Relaxed crystal structures

Cu2Nb8O21 (C2/m), relaxed in r2SCAN+rVV10:
{"group": "C2/m", "cell": {"a": 10.548, "b": 6.42, "c": 10.166, "beta": 100.27}, "sites": [["Cu", "4g", 0, 0.25, 0], ["Nb", "4i", 0.0013, 0, 0.6858], ["Nb", "4i", 0.2448, 0, 0.9353], ["Nb", "4i", 0.301, 0, 0.2728], ["Nb", "4i", 0.3796, 0, 0.666], ["O", "2c", 0, 0, 0.5], ["O", "4i", 0.0505, 0, 0.8904], ["O", "4i", 0.2026, 0, 0.7247], ["O", "4i", 0.3365, 0, 0.4891], ["O", "4i", 0.4126, 0, 0.8904], ["O", "8j", 0.0459, 0.3141, 0.6878], ["O", "8j", 0.1582, 0.1841, 0.3131], ["O", "8j", 0.2296, 0.3194, 0.8926]]}

CuNbO2 (P-6m2), relaxed in r2SCAN+rVV10:
{"group": "P-6m2", "cell": {"a": 2.926, "c": 6.239}, "sites": [["Cu", "1a", 0, 0, 0], ["Nb", "1d", "1/3", "2/3", 0.5], ["O", "2g", 0, 0, 0.2952]]}

Li3CuNb4O8 (P63/mmc), relaxed in r2SCAN+rVV10:
{"group": "P6_3/mmc", "cell": {"a": 5.829, "c": 10.583}, "sites": [["Cu", "2a", 0, 0, 0], ["Li", "6g", 0.5, 0, 0], ["Nb", "6h", 0.1674, 0.3348, 0.75], ["Nb", "2c", "1/3", "2/3", 0.25], ["O", "12k", 0.17, 0.34, 0.1257], ["O", "4f", "1/3", "2/3", 0.624]]}

LiCuNb2O6 (R3), relaxed in r2SCAN+rVV10:
{"group": "R3", "cell": {"a": 5.158, "c": 13.977}, "sites": [["Nb", "3a", 0, 0, 0], ["Nb", "3a", 0, 0, 0.4937], ["Cu", "3a", 0, 0, 0.2392], ["Li", "3a", 0, 0, 0.782], ["O", "9b", 0.0369, 0.3367, 0.0655], ["O", "9b", 0.6553, 0.9456, 0.5627]]}

CuNbOCl4 (P4/n), relaxed in r2SCAN+rVV10:
{"group": "P4/n", "origin": 2, "cell": {"a": 8.449, "c": 3.936}, "sites": [["Cu", "2a", 0.25, 0.75, 0], ["Nb", "2c", 0.25, 0.25, 0.3059], ["O", "2c", 0.25, 0.25, 0.7573], ["Cl", "8g", 0.3345, 0.521, 0.2571]]}

CuNbOCl4 (C2), relaxed in r2SCAN+rVV10:
{"group": "C2", "cell": {"a": 12.763, "b": 3.922, "c": 6.86, "beta": 110.03}, "sites": [["Nb", "2a", 0, 0.055, 0], ["O", "2a", 0, 0.504, 0], ["Cu", "2b", 0, 0.0143, 0.5], ["Cl", "4c", 0.8716, -0.0071, 0.1971], ["Cl", "4c", 0.1567, -0.0159, 0.3028]]}

CuNbOCl4 (P1), relaxed in r2SCAN+rVV10:
{"group": "P1", "cell": {"a": 3.856, "b": 6.518, "c": 6.488, "alpha": 94.94, "beta": 72.52, "gamma": 106.98}, "sites": [["Cu", "1a", 0, 0, 0], ["Nb", "1a", 1.0943, 0.8596, 0.5648], ["O", "1a", 0.6442, 0.882, 0.558], ["Cl", "1a", 0.4212, 0.0696, 0.2074], ["Cl", "1a", 0.2422, 0.2214, 0.7207], ["Cl", "1a", 1.0942, 0.5527, 0.3554], ["Cl", "1a", 0.8694, 0.6591, 0.892]]}

CuNbOF4 (C2), relaxed in r2SCAN:
{"group": "C2", "cell": {"a": 9.8, "b": 3.909, "c": 7.512, "beta": 137.61}, "sites": [["Nb", "2a", 0, 0.06, 0], ["O", "2a", 0, 0.5184, 0], ["Cu", "2b", 0, 0.0401, 0.5], ["F", "4c", 0.9289, 0.0091, 0.1831], ["F", "4c", 0.2841, 0.0104, 0.3361]]}
